Relaxed surfaces of HfWC2 (I41/amd)

Miller indices refer to the conventional cell with roughly a = 4.5 Å, c = 9.0 Å. A slab's termination, or an adsorbate's site, needn't be the most stable one. Unless it was free, the lattice is the bulk crystal's, which may come from another functional.

A (001) slab (12 C, 6 Hf and 6 W atoms), relaxed in r2SCAN:
24
Lattice="4.4877 0 0 0 4.4877 0 0 0 26.2222" pbc="T T F"
C 2.244 0 7.442
Hf 0 0 7.529
C 0 2.244 7.519
W 2.244 2.244 7.712
C 0 0 9.72
C 2.244 2.244 9.712
W 2.244 0 9.817
Hf 0 2.244 9.795
W 0 0 12.011
C 2.244 0 11.984
C 0 2.244 12.037
Hf 2.244 2.244 11.985
C 0 0 14.185
Hf 2.244 0 14.238
W 0 2.244 14.212
C 2.244 2.244 14.238
Hf 0 0 16.428
W 2.244 2.244 16.406
C 2.244 0 16.51
C 0 2.244 16.503
W 2.244 0 18.51
C 0 0 18.704
Hf 0 2.244 18.693
C 2.244 2.244 18.78

A (100) slab (20 C, 10 Hf and 10 W atoms), relaxed in r2SCAN:
40
Lattice="4.4877 0 0 0 8.9403 0 0 0 23.9755" pbc="T T F"
C 0 2.264 7.455
Hf 2.244 2.278 7.487
C 2.244 4.544 7.469
C 0 6.631 7.469
Hf 0 8.897 7.487
C 2.244 8.911 7.455
W 0 4.515 7.749
W 2.244 6.66 7.749
W 2.244 0.042 9.648
W 0 2.193 9.648
C 0 0.027 9.673
C 2.244 2.208 9.673
C 0 4.448 9.79
Hf 2.244 4.426 9.798
Hf 0 6.749 9.798
C 2.244 6.728 9.79
Hf 0 0.05 11.988
Hf 2.244 2.185 11.988
C 0 2.251 11.988
W 0 4.344 11.988
C 2.244 4.475 11.988
C 0 6.7 11.988
W 2.244 6.832 11.988
C 2.244 8.925 11.988
C 0 4.448 14.185
Hf 2.244 4.426 14.178
Hf 0 6.749 14.178
C 2.244 6.728 14.185
C 0 0.027 14.302
W 2.244 0.042 14.328
W 0 2.193 14.328
C 2.244 2.208 14.302
W 0 4.515 16.227
W 2.244 6.66 16.227
C 0 2.264 16.52
Hf 2.244 2.278 16.489
C 2.244 4.544 16.506
C 0 6.631 16.506
Hf 0 8.897 16.489
C 2.244 8.911 16.52
